Relaxed point defects in NaYCa2Te4 (P2/m)

Each is one defect in a periodic cell, named by the atoms that it adds and removes. Nearby atoms may have rearranged, and its site needn't be the most stable one. Unless it was free, the lattice is the bulk crystal's, which may come from another functional.

Na in place of one Ca atom (Ca23Na13Te48Y12, charge -1), relaxed in r2SCAN+rVV10:
96
Lattice="5.0394 0 -14.4676 -15.435 0 -0.1195 -7.7175 13.372 -0.0598" pbc="T T T"
Na -10.393 0.022 -14.565
Na -10.397 4.44 -14.567
Y -6.538 6.69 -14.556
Na -10.395 8.918 -14.584
Y -14.256 11.139 -14.615
Y -6.536 11.158 -14.552
Y -6.547 2.229 -14.547
Y 1.202 2.229 -14.469
Y 1.181 6.671 -14.493
Na -2.678 8.914 -14.524
Te -13 4.477 -12.87
Te -8.997 2.232 -12.802
Te -5.259 4.466 -12.789
Te -9.038 6.691 -12.782
Te -12.983 8.911 -12.849
Te -5.265 8.918 -12.789
Te -16.756 11.139 -12.84
Te -9.042 11.142 -12.774
Te -12.977 13.365 -12.849
Te -5.282 13.353 -12.811
Te -1.326 2.23 -12.722
Te -1.324 6.688 -12.715
Na -11.665 2.217 -10.965
Ca -11.655 6.643 -10.97
Ca -15.513 8.914 -11
Ca -11.656 11.137 -10.971
Ca -7.813 0.016 -10.947
Ca -0.063 0.016 -10.875
Ca -3.938 2.23 -10.911
Ca -7.813 4.443 -10.946
Ca -0.065 4.444 -10.875
Ca -3.938 6.692 -10.911
Ca -7.796 8.915 -10.94
Ca -3.938 11.185 -10.911
Te -14.272 6.689 -9.158
Te -14.268 11.142 -9.167
Te -6.55 2.229 -9.099
Te -10.313 4.475 -9.072
Te -6.552 6.687 -9.106
Te -10.328 8.912 -9.093
Te -6.554 11.14 -9.1
Te -18.03 13.352 -9.128
Te -10.335 13.364 -9.093
Te 1.12 2.232 -9.018
Te -2.618 4.466 -9.031
Te -2.61 8.918 -9.033
Na -12.919 0.025 -7.369
Y -9.078 2.229 -7.353
Na -12.915 4.437 -7.369
Y -16.772 6.69 -7.385
Na -12.915 8.918 -7.357
Y -16.774 11.157 -7.389
Na -5.203 0 -7.295
Y -1.331 2.229 -7.273
Na -5.205 4.458 -7.294
Y -9.059 6.669 -7.33
Na -5.198 8.913 -7.298
Y -9.054 11.14 -7.327
Te -7.783 0.003 -5.553
Te -15.505 4.464 -5.61
Te -7.784 4.453 -5.551
Te -15.499 8.914 -5.612
Te -7.782 8.914 -5.555
Te -19.28 11.142 -5.603
Te -7.787 13.365 -5.551
Te -11.56 2.23 -5.537
Te -3.848 2.23 -5.482
Te -11.563 6.688 -5.543
Te -3.843 6.687 -5.488
Te -11.558 11.143 -5.546
Ca -18.035 8.914 -3.767
Ca -10.315 0.001 -3.708
Ca -14.175 2.229 -3.736
Ca -6.458 2.228 -3.677
Ca -10.315 4.458 -3.707
Ca -14.175 6.686 -3.736
Ca -6.458 6.68 -3.678
Ca -10.315 8.915 -3.707
Ca -14.175 11.149 -3.737
Ca -6.458 11.143 -3.678
Ca -2.601 0.002 -3.645
Ca -2.601 4.458 -3.645
Te -9.069 2.23 -1.87
Te -12.846 4.465 -1.862
Te -16.788 6.688 -1.93
Te -9.072 6.687 -1.866
Te -12.85 8.915 -1.861
Te -16.791 11.142 -1.927
Te -9.07 11.142 -1.87
Te -20.564 13.365 -1.922
Te -5.133 0.004 -1.801
Te -1.355 2.231 -1.815
Te -5.133 4.453 -1.803
Te -5.134 8.915 -1.801
Na -7.713 0 -0.059
Na -7.712 4.459 -0.059

Ca in place of one Y atom (Ca25Na12Te48Y11, charge -1), relaxed in r2SCAN+rVV10:
96
Lattice="5.0394 0 -14.4676 -15.435 0 -0.1195 -7.7175 13.372 -0.0598" pbc="T T T"
Na -10.37 0.018 -14.581
Na -10.371 4.438 -14.58
Na -10.396 8.917 -14.586
Te -12.986 4.46 -12.85
Te -5.246 4.514 -12.75
Te -9.042 6.696 -12.78
Te -12.984 8.91 -12.849
Te -5.266 8.922 -12.79
Te -16.76 11.135 -12.839
Te -9.038 11.143 -12.779
Te -12.964 13.318 -12.811
Te 2.45 0 -12.732
Te -9.102 2.229 -12.729
Te -1.317 2.231 -12.715
Te -1.322 6.686 -12.722
Ca -7.804 0.015 -10.957
Ca -11.65 2.23 -10.967
Ca -7.804 4.444 -10.958
Ca -11.651 6.685 -10.977
Ca -15.515 8.915 -11.004
Ca -11.661 11.14 -10.97
Ca -0.082 -0.001 -10.884
Ca -3.963 2.23 -10.944
Ca -0.083 4.462 -10.884
Ca -3.944 6.692 -10.911
Ca -7.797 8.914 -10.943
Ca -3.934 11.146 -10.917
Te -14.269 6.686 -9.16
Te -14.279 11.139 -9.159
Te -6.552 2.231 -9.095
Te -10.33 4.466 -9.081
Te -6.561 6.691 -9.098
Te -10.328 8.918 -9.09
Te -6.553 11.144 -9.102
Te -18.048 13.365 -9.14
Te -2.609 0.005 -9.029
Te 1.158 2.231 -9.04
Te -2.611 4.454 -9.028
Te -2.61 8.913 -9.03
Na -12.915 8.918 -7.352
Y -16.774 11.146 -7.383
Na -12.915 0 -7.346
Na -5.198 -0.001 -7.299
Y -9.057 2.23 -7.323
Y -1.34 2.23 -7.262
Na -12.915 4.462 -7.346
Na -5.201 4.462 -7.299
Y -9.057 6.685 -7.323
Y -1.339 6.683 -7.262
Na -5.198 8.916 -7.293
Y -9.056 11.148 -7.322
Te -15.504 4.454 -5.616
Te -7.784 4.466 -5.565
Te -15.504 8.914 -5.614
Te -7.786 8.917 -5.554
Te -19.27 11.14 -5.607
Te -15.5 13.365 -5.626
Te -0.069 0.005 -5.497
Te -11.561 2.232 -5.55
Te -3.837 2.231 -5.486
Te -11.553 6.692 -5.548
Te -3.845 6.686 -5.485
Te -11.56 11.145 -5.543
Ca -18.035 8.915 -3.761
Ca -10.31 0.015 -3.689
Ca -14.152 2.23 -3.702
Ca -6.463 2.229 -3.678
Ca -10.309 4.445 -3.687
Ca -14.17 6.692 -3.735
Ca -6.463 6.685 -3.668
Ca -10.317 8.914 -3.701
Ca -14.179 11.146 -3.728
Ca -6.452 11.14 -3.675
Ca -2.596 -0.001 -3.641
Ca -2.596 4.461 -3.641
Te -20.585 13.319 -1.954
Te -9.011 2.228 -1.917
Te -12.868 4.514 -1.895
Te -16.792 6.687 -1.924
Te -9.072 6.696 -1.865
Te -12.847 8.922 -1.855
Te -16.79 11.135 -1.926
Te -9.075 11.143 -1.866
Te -5.128 -0.001 -1.794
Te -1.361 2.231 -1.81
Te -5.128 4.46 -1.795
Te -5.13 8.91 -1.797
Na -7.742 0.018 -0.065
Ca -11.576 2.231 -0.089
Na -7.744 4.438 -0.066
Y -19.294 6.693 -0.149
Y -11.577 6.655 -0.088
Na -7.717 8.916 -0.059
Y -11.576 11.139 -0.089
Y -19.295 11.177 -0.149
Y -3.859 2.23 -0.029
